Relaxed surfaces of Ti6C2N (P42/mnm)

Miller indices refer to the conventional cell with roughly a = 5.0 Å, c = 9.3 Å. A slab's termination, or an adsorbate's site, needn't be the most stable one. Unless it was free, the lattice is the bulk crystal's, which may come from another functional.

A (210) slab with O added as an adsorbate (C16N8OTi48), relaxed in RPBE with the first 39 atoms held:
73
Lattice="9.3672 0 0 0 11.2574 0 0 0 23.0368" pbc="T T F"
Ti 1.55 1.193 6.533
Ti 7.817 1.193 6.533
Ti 4.684 1.15 6.577
N 0 2.437 7.046
C 3.119 2.435 7.044
C 6.248 2.435 7.044
Ti 0 6.334 7.116
Ti 3.144 6.309 7.132
Ti 6.223 6.309 7.132
Ti 0 9.943 7.626
Ti 3.115 9.91 7.621
Ti 6.252 9.91 7.621
Ti 1.529 3.658 7.727
Ti 4.684 3.692 7.699
Ti 7.838 3.658 7.727
C 1.568 0.02 8.098
C 7.799 0.02 8.098
N 4.684 11.199 8.069
C 1.573 5.671 8.287
N 4.684 5.681 8.318
C 7.794 5.671 8.287
Ti 1.537 7.645 9.023
Ti 4.684 7.636 9.021
Ti 7.83 7.645 9.023
Ti 0 1.582 9.233
Ti 3.146 1.579 9.242
Ti 6.221 1.579 9.242
N 0 9.006 9.477
C 3.113 9.006 9.477
C 6.254 9.006 9.477
Ti 0 5.172 9.721
Ti 3.146 5.175 9.713
Ti 6.221 5.175 9.713
Ti 1.537 10.367 9.931
Ti 4.684 10.376 9.934
Ti 7.83 10.367 9.931
C 1.571 1.126 10.603
N 4.684 1.126 10.603
C 7.796 1.126 10.603
Ti 1.554 3.141 11.334
Ti 4.684 3.132 11.27
Ti 7.814 3.141 11.334
Ti 0 8.441 11.529
Ti 3.149 8.447 11.535
Ti 6.218 8.447 11.535
N 0 4.512 11.7
C 3.121 4.521 11.712
C 6.246 4.521 11.712
Ti 0 0.627 11.934
Ti 3.147 0.621 11.962
Ti 6.221 0.621 11.962
Ti 1.542 5.923 12.111
Ti 4.684 5.934 12.103
Ti 7.825 5.923 12.111
C 1.573 7.943 12.921
N 4.684 7.94 12.897
C 7.794 7.943 12.921
Ti 1.528 10.005 13.614
Ti 4.684 9.999 13.62
Ti 7.839 10.005 13.614
Ti 0 4.074 13.699
Ti 3.166 4.139 13.762
Ti 6.201 4.139 13.762
N 0 0.13 14.062
C 3.093 0.128 14.127
C 6.274 0.128 14.127
Ti 0 7.296 14.097
Ti 3.143 7.333 14.079
Ti 6.224 7.333 14.079
Ti 1.506 1.481 14.183
Ti 7.861 1.481 14.183
Ti 4.684 1.484 14.265
O 4.684 3.373 14.76

A (210) slab with O added as an adsorbate (C16N8OTi48), relaxed in RPBE with the first 39 atoms held:
73
Lattice="9.3672 0 0 0 11.2574 0 0 0 23.0368" pbc="T T F"
Ti 1.55 1.193 6.533
Ti 7.817 1.193 6.533
Ti 4.684 1.15 6.577
N 0 2.437 7.046
C 3.119 2.435 7.044
C 6.248 2.435 7.044
Ti 0 6.334 7.116
Ti 3.144 6.309 7.132
Ti 6.223 6.309 7.132
Ti 0 9.943 7.626
Ti 3.115 9.91 7.621
Ti 6.252 9.91 7.621
Ti 1.529 3.658 7.727
Ti 4.684 3.692 7.699
Ti 7.838 3.658 7.727
C 1.568 0.02 8.098
C 7.799 0.02 8.098
N 4.684 11.199 8.069
C 1.573 5.671 8.287
N 4.684 5.681 8.318
C 7.794 5.671 8.287
Ti 1.537 7.645 9.023
Ti 4.684 7.636 9.021
Ti 7.83 7.645 9.023
Ti 0 1.582 9.233
Ti 3.146 1.579 9.242
Ti 6.221 1.579 9.242
N 0 9.006 9.477
C 3.113 9.006 9.477
C 6.254 9.006 9.477
Ti 0 5.172 9.721
Ti 3.146 5.175 9.713
Ti 6.221 5.175 9.713
Ti 1.537 10.367 9.931
Ti 4.684 10.376 9.934
Ti 7.83 10.367 9.931
C 1.571 1.126 10.603
N 4.684 1.126 10.603
C 7.796 1.126 10.603
Ti 1.535 3.137 11.35
Ti 4.685 3.128 11.313
Ti 7.834 3.137 11.351
Ti 0.001 8.432 11.526
Ti 3.154 8.441 11.535
Ti 6.214 8.442 11.535
N 0.001 4.532 11.7
C 3.119 4.509 11.687
C 6.25 4.51 11.686
Ti 0 0.624 11.924
Ti 3.144 0.632 11.959
Ti 6.224 0.631 11.959
Ti 1.544 5.918 12.117
Ti 4.684 5.926 12.121
Ti 7.825 5.918 12.117
C 1.574 7.94 12.922
N 4.685 7.932 12.91
C 7.795 7.941 12.922
Ti 1.558 10.008 13.605
Ti 4.685 10.003 13.626
Ti 7.811 10.009 13.605
Ti 0.002 4.013 13.727
Ti 3.183 4.116 13.678
Ti 6.188 4.118 13.677
N 0.001 0.048 14.017
C 3.106 0.131 14.114
C 6.264 0.131 14.114
Ti 0 7.286 14.087
Ti 3.143 7.329 14.084
Ti 6.227 7.331 14.084
Ti 1.434 1.481 14.266
Ti 4.684 1.483 14.251
Ti 7.932 1.482 14.267
O 0.002 2.664 15.078
